Relaxed point defects in MnVGa8 (Pm-3m)

Each is one defect in a periodic cell, named by the atoms that it adds and removes. Nearby atoms may have rearranged, and its site needn't be the most stable one. Unless it was free, the lattice is the bulk crystal's, which may come from another functional.

One Mn vacancy (Ga64Mn7V8, net moment 1.5 μB), relaxed in r2SCAN:
79
Lattice="0 0 -11.2834 0 11.2834 0 11.2834 0 0" pbc="T T T"
Ga 1.364 1.364 -9.919
Ga 4.229 1.395 -9.888
Ga 7.054 1.395 -9.888
Ga 9.919 1.364 -9.919
Ga 1.395 4.229 -9.888
Ga 4.232 4.232 -9.884
Ga 7.051 4.232 -9.884
Ga 9.888 4.229 -9.888
Ga 1.395 7.054 -9.888
Ga 4.232 7.051 -9.884
Ga 7.051 7.051 -9.884
Ga 9.888 7.054 -9.888
Ga 1.364 9.919 -9.919
Ga 4.229 9.888 -9.888
Ga 7.054 9.888 -9.888
Ga 9.919 9.919 -9.919
V 2.804 2.804 -8.479
V 8.479 2.804 -8.479
V 2.804 8.479 -8.479
V 8.479 8.479 -8.479
Ga 1.395 1.395 -7.054
Ga 4.232 1.4 -7.051
Ga 7.051 1.4 -7.051
Ga 9.888 1.395 -7.054
Ga 1.4 4.232 -7.051
Ga 4.23 4.23 -7.053
Ga 7.053 4.23 -7.053
Ga 9.884 4.232 -7.051
Ga 1.4 7.051 -7.051
Ga 4.23 7.053 -7.053
Ga 7.053 7.053 -7.053
Ga 9.884 7.051 -7.051
Ga 1.395 9.888 -7.054
Ga 4.232 9.884 -7.051
Ga 7.051 9.884 -7.051
Ga 9.888 9.888 -7.054
Mn 0 0 -5.642
Mn 5.642 0 -5.642
Mn 0 5.642 -5.642
Mn 5.642 5.642 -5.642
Ga 1.395 1.395 -4.229
Ga 4.232 1.4 -4.232
Ga 7.051 1.4 -4.232
Ga 9.888 1.395 -4.229
Ga 1.4 4.232 -4.232
Ga 4.23 4.23 -4.23
Ga 7.053 4.23 -4.23
Ga 9.884 4.232 -4.232
Ga 1.4 7.051 -4.232
Ga 4.23 7.053 -4.23
Ga 7.053 7.053 -4.23
Ga 9.884 7.051 -4.232
Ga 1.395 9.888 -4.229
Ga 4.232 9.884 -4.232
Ga 7.051 9.884 -4.232
Ga 9.888 9.888 -4.229
V 2.804 2.804 -2.804
V 8.479 2.804 -2.804
V 2.804 8.479 -2.804
V 8.479 8.479 -2.804
Ga 1.364 1.364 -1.364
Ga 4.229 1.395 -1.395
Ga 7.054 1.395 -1.395
Ga 9.919 1.364 -1.364
Ga 1.395 4.229 -1.395
Ga 4.232 4.232 -1.4
Ga 7.051 4.232 -1.4
Ga 9.888 4.229 -1.395
Ga 1.395 7.054 -1.395
Ga 4.232 7.051 -1.4
Ga 7.051 7.051 -1.4
Ga 9.888 7.054 -1.395
Ga 1.364 9.919 -1.364
Ga 4.229 9.888 -1.395
Ga 7.054 9.888 -1.395
Ga 9.919 9.919 -1.364
Mn 5.642 0 0
Mn 0 5.642 0
Mn 5.642 5.642 0
